Relaxed surfaces of W2Si (I4/mcm)

Miller indices refer to the conventional cell with roughly a = 6.0 Å, c = 4.9 Å. A slab's termination, or an adsorbate's site, needn't be the most stable one. Unless it was free, the lattice is the bulk crystal's, which may come from another functional.

A (211) slab with OH added as an adsorbate (1 H, 1 O, 16 Si and 32 W atoms), relaxed in RPBE with the first 24 atoms held:
50
Lattice="3.7352 7.6881 0 -6.0893 7.6881 0 0 0 22.9974" pbc="T T F"
Si -2.975 5.129 6.025
Si 1.937 5.129 6.025
W -5.419 8.501 6.569
W -0.507 8.501 6.569
W -0.569 5.731 6.723
W -1.746 13.419 6.723
W -1.936 2.813 6.866
Si 0.514 3.37 6.885
W -3.113 10.501 6.866
Si -0.663 11.058 6.885
W -3.102 7.438 7.152
W 1.81 7.438 7.152
Si -0.614 1.496 8.54
Si -1.791 9.184 8.54
W -3.03 4.901 8.682
W 1.882 4.901 8.682
W -0.586 6.916 9.01
W -1.763 14.604 9.01
W -4.278 9.586 9.099
W 0.634 9.586 9.099
W -0.619 3.855 9.409
W -1.796 11.543 9.409
Si -3.047 7.344 9.659
Si 1.865 7.344 9.659
Si -4.285 5.572 10.841
Si 0.632 5.585 10.853
W -0.626 1.382 11.098
W -1.806 9.108 11.081
W -4.222 11.026 11.398
W 0.662 11.023 11.407
W -3.005 13.704 11.444
W -1.838 6.021 11.486
W -4.303 8.012 11.801
W 0.599 8.04 11.81
Si -0.63 3.756 11.95
Si -1.846 11.465 12.023
W -4.259 5.508 13.344
W 0.758 5.472 13.352
Si -2.935 9.558 13.501
W 0.683 2.423 13.613
Si 1.975 9.566 13.625
W -0.473 10.096 13.634
W 3.081 7.245 13.706
W -1.861 7.188 13.771
W -1.92 4.452 13.907
W -3.131 12.061 14.223
Si -4.356 7.827 14.469
Si 0.554 7.793 14.458
O -3.045 11.929 16.122
H -3.774 12.285 16.658

A (211) slab with OH added as an adsorbate (1 H, 1 O, 16 Si and 32 W atoms), relaxed in RPBE with the first 24 atoms held:
50
Lattice="3.7352 7.6881 0 -6.0893 7.6881 0 0 0 22.9974" pbc="T T F"
Si -2.975 5.129 6.025
Si 1.937 5.129 6.025
W -5.419 8.501 6.569
W -0.507 8.501 6.569
W -0.569 5.731 6.723
W -1.746 13.419 6.723
W -1.936 2.813 6.866
Si 0.514 3.37 6.885
W -3.113 10.501 6.866
Si -0.663 11.058 6.885
W -3.102 7.438 7.152
W 1.81 7.438 7.152
Si -0.614 1.496 8.54
Si -1.791 9.184 8.54
W -3.03 4.901 8.682
W 1.882 4.901 8.682
W -0.586 6.916 9.01
W -1.763 14.604 9.01
W -4.278 9.586 9.099
W 0.634 9.586 9.099
W -0.619 3.855 9.409
W -1.796 11.543 9.409
Si -3.047 7.344 9.659
Si 1.865 7.344 9.659
Si -4.295 5.587 10.832
Si 0.634 5.59 10.83
W -0.625 1.392 11.081
W -1.795 9.106 11.083
W -4.226 11.03 11.38
W 0.667 11.031 11.395
W -1.842 6.022 11.477
W -3.016 13.713 11.521
W -4.307 8.026 11.81
W 0.62 8.04 11.825
Si -0.638 3.746 11.94
Si -1.833 11.469 12.016
W -4.145 5.496 13.313
W 0.697 5.477 13.304
Si -2.914 9.596 13.535
W 0.699 2.438 13.616
Si 1.988 9.555 13.64
W -0.451 10.128 13.632
W -1.838 7.219 13.759
W 3.096 7.249 13.842
W -1.877 4.432 13.932
W -3.162 12.139 14.076
Si -4.299 7.84 14.454
Si 0.556 7.785 14.481
O -2.913 13.498 15.601
H -2.015 13.507 15.983

A (332) slab (14 Si and 28 W atoms), relaxed in RPBE:
42
Lattice="8.4886 0 0 0 8.5474 0 0 0 22.2186" pbc="T T F"
Si 4.312 3.336 7.289
Si 8.421 3.336 7.289
W 6.366 4.854 7.577
W 5.13 7.449 7.634
W 7.603 7.449 7.634
W 6.366 1.741 7.651
Si 0.222 1.11 8.314
Si 4.023 1.11 8.314
W 2.122 2.76 8.659
W 0.75 5.314 8.713
W 3.494 5.314 8.713
W 2.122 8.006 8.706
W 6.366 0.376 9.917
W 5.002 3.079 9.866
W 7.731 3.079 9.866
W 6.366 5.975 9.857
Si 4.259 7.478 9.92
Si 8.474 7.478 9.92
W 2.122 3.846 11.048
W 0.753 1.015 11.109
W 3.492 1.015 11.109
Si 4.261 5.288 11.109
Si 8.472 5.288 11.109
W 2.122 6.731 11.171
W 6.366 1.654 12.301
Si 4.259 3.099 12.298
Si 8.474 3.099 12.298
W 6.366 4.602 12.361
W 5.002 7.498 12.352
W 7.731 7.498 12.352
W 2.122 2.571 13.513
W 0.75 5.263 13.506
W 3.494 5.263 13.506
W 2.122 7.817 13.559
Si 0.222 0.919 13.904
Si 4.023 0.919 13.904
W 6.366 0.289 14.568
W 5.13 3.128 14.584
W 7.603 3.128 14.584
W 6.366 5.723 14.642
Si 4.312 7.241 14.93
Si 8.421 7.241 14.93

A (332) slab with H added as an adsorbate (1 H, 14 Si and 28 W atoms), relaxed in RPBE with the first 24 atoms held:
43
Lattice="8.4886 0 0 0 8.5474 0 0 0 22.2186" pbc="T T F"
Si 4.312 3.336 6.039
Si 8.421 3.336 6.039
W 6.366 4.854 6.327
W 6.366 1.741 6.401
W 5.13 7.449 6.384
W 7.603 7.449 6.384
Si 0.222 1.11 7.064
Si 4.023 1.11 7.064
W 2.122 2.76 7.409
W 0.75 5.314 7.463
W 3.494 5.314 7.463
W 2.122 8.006 7.456
W 5.002 3.079 8.616
W 7.731 3.079 8.616
W 6.366 5.975 8.607
W 6.366 0.376 8.667
Si 4.259 7.478 8.67
Si 8.474 7.478 8.67
W 2.122 3.846 9.798
W 0.753 1.015 9.859
W 3.492 1.015 9.859
Si 4.261 5.288 9.859
Si 8.472 5.288 9.859
W 2.122 6.731 9.921
W 6.383 1.654 11.029
Si 4.275 3.095 11.023
Si 8.475 3.118 11.089
W 6.382 4.605 11.147
W 5 7.493 11.101
W 7.73 7.5 11.1
W 0.801 5.309 12.222
W 2.146 2.609 12.268
W 3.527 5.231 12.267
W 2.09 7.857 12.297
Si 3.993 0.891 12.641
Si 0.182 1.014 12.63
W 6.337 0.303 13.285
W 5.077 3.059 13.306
W 7.545 3.3 13.448
W 6.492 5.736 13.472
Si 4.31 7.22 13.674
Si 8.452 7.334 13.675
H 7.357 4.663 14.742

A (332) slab with H added as an adsorbate (1 H, 14 Si and 28 W atoms), relaxed in RPBE with the first 24 atoms held:
43
Lattice="8.4886 0 0 0 8.5474 0 0 0 22.2186" pbc="T T F"
Si 4.312 3.336 6.039
Si 8.421 3.336 6.039
W 6.366 4.854 6.327
W 6.366 1.741 6.401
W 5.13 7.449 6.384
W 7.603 7.449 6.384
Si 0.222 1.11 7.064
Si 4.023 1.11 7.064
W 2.122 2.76 7.409
W 0.75 5.314 7.463
W 3.494 5.314 7.463
W 2.122 8.006 7.456
W 5.002 3.079 8.616
W 7.731 3.079 8.616
W 6.366 5.975 8.607
W 6.366 0.376 8.667
Si 4.259 7.478 8.67
Si 8.474 7.478 8.67
W 2.122 3.846 9.798
W 0.753 1.015 9.859
W 3.492 1.015 9.859
Si 4.261 5.288 9.859
Si 8.472 5.288 9.859
W 2.122 6.731 9.921
Si 4.258 3.093 11.038
Si 8.475 3.094 11.038
W 6.366 1.635 11.062
W 6.366 4.586 11.108
W 4.998 7.498 11.109
W 7.735 7.498 11.108
W 2.122 2.602 12.29
W 0.731 5.256 12.259
W 3.511 5.255 12.259
W 2.122 7.845 12.302
Si 0.225 0.927 12.661
Si 4.019 0.93 12.662
W 6.367 0.298 13.339
W 5.1 3.137 13.327
W 7.635 3.134 13.327
W 6.366 5.787 13.34
Si 4.29 7.258 13.688
Si 8.443 7.257 13.688
H 6.367 2.109 14.469

A (332) slab with OH added as an adsorbate (1 H, 1 O, 14 Si and 28 W atoms), relaxed in RPBE with the first 24 atoms held:
44
Lattice="8.4886 0 0 0 8.5474 0 0 0 22.2186" pbc="T T F"
Si 4.312 3.336 6.039
Si 8.421 3.336 6.039
W 6.366 4.854 6.327
W 6.366 1.741 6.401
W 5.13 7.449 6.384
W 7.603 7.449 6.384
Si 0.222 1.11 7.064
Si 4.023 1.11 7.064
W 2.122 2.76 7.409
W 0.75 5.314 7.463
W 3.494 5.314 7.463
W 2.122 8.006 7.456
W 5.002 3.079 8.616
W 7.731 3.079 8.616
W 6.366 5.975 8.607
W 6.366 0.376 8.667
Si 4.259 7.478 8.67
Si 8.474 7.478 8.67
W 2.122 3.846 9.798
W 0.753 1.015 9.859
W 3.492 1.015 9.859
Si 4.261 5.288 9.859
Si 8.472 5.288 9.859
W 2.122 6.731 9.921
W 6.341 1.651 11.045
Si 8.461 3.098 11.043
Si 4.274 3.093 11.106
W 6.368 4.598 11.093
W 4.993 7.484 11.096
W 7.721 7.505 11.11
W 3.532 5.247 12.249
W 0.779 5.279 12.246
W 2.089 2.579 12.255
W 2.106 7.841 12.305
Si 4.027 0.929 12.559
Si 0.193 0.959 12.658
W 6.353 0.276 13.301
W 7.553 3.206 13.308
W 6.424 5.758 13.345
W 5.058 3.055 13.593
Si 4.298 7.239 13.675
Si 8.45 7.269 13.688
O 4.406 2.997 15.392
H 5.042 3.151 16.111

A (332) slab with OH added as an adsorbate (1 H, 1 O, 14 Si and 28 W atoms), relaxed in RPBE with the first 24 atoms held:
44
Lattice="8.4886 0 0 0 8.5474 0 0 0 22.2186" pbc="T T F"
Si 4.312 3.336 6.039
Si 8.421 3.336 6.039
W 6.366 4.854 6.327
W 6.366 1.741 6.401
W 5.13 7.449 6.384
W 7.603 7.449 6.384
Si 0.222 1.11 7.064
Si 4.023 1.11 7.064
W 2.122 2.76 7.409
W 0.75 5.314 7.463
W 3.494 5.314 7.463
W 2.122 8.006 7.456
W 5.002 3.079 8.616
W 7.731 3.079 8.616
W 6.366 5.975 8.607
W 6.366 0.376 8.667
Si 4.259 7.478 8.67
Si 8.474 7.478 8.67
W 2.122 3.846 9.798
W 0.753 1.015 9.859
W 3.492 1.015 9.859
Si 4.261 5.288 9.859
Si 8.472 5.288 9.859
W 2.122 6.731 9.921
Si 4.255 3.099 11.037
Si 8.478 3.099 11.036
W 6.367 1.622 11.073
W 6.366 4.569 11.098
W 4.996 7.48 11.11
W 7.737 7.481 11.109
W 2.122 2.608 12.306
W 0.722 5.246 12.271
W 3.522 5.247 12.271
W 2.124 7.846 12.298
Si 0.216 0.931 12.6
Si 4.03 0.933 12.597
W 5.089 3.149 13.332
W 7.648 3.147 13.333
W 6.367 5.843 13.305
W 6.367 0.291 13.372
Si 4.274 7.272 13.701
Si 8.46 7.272 13.699
O 6.366 2.03 14.828
H 6.369 2.142 15.793
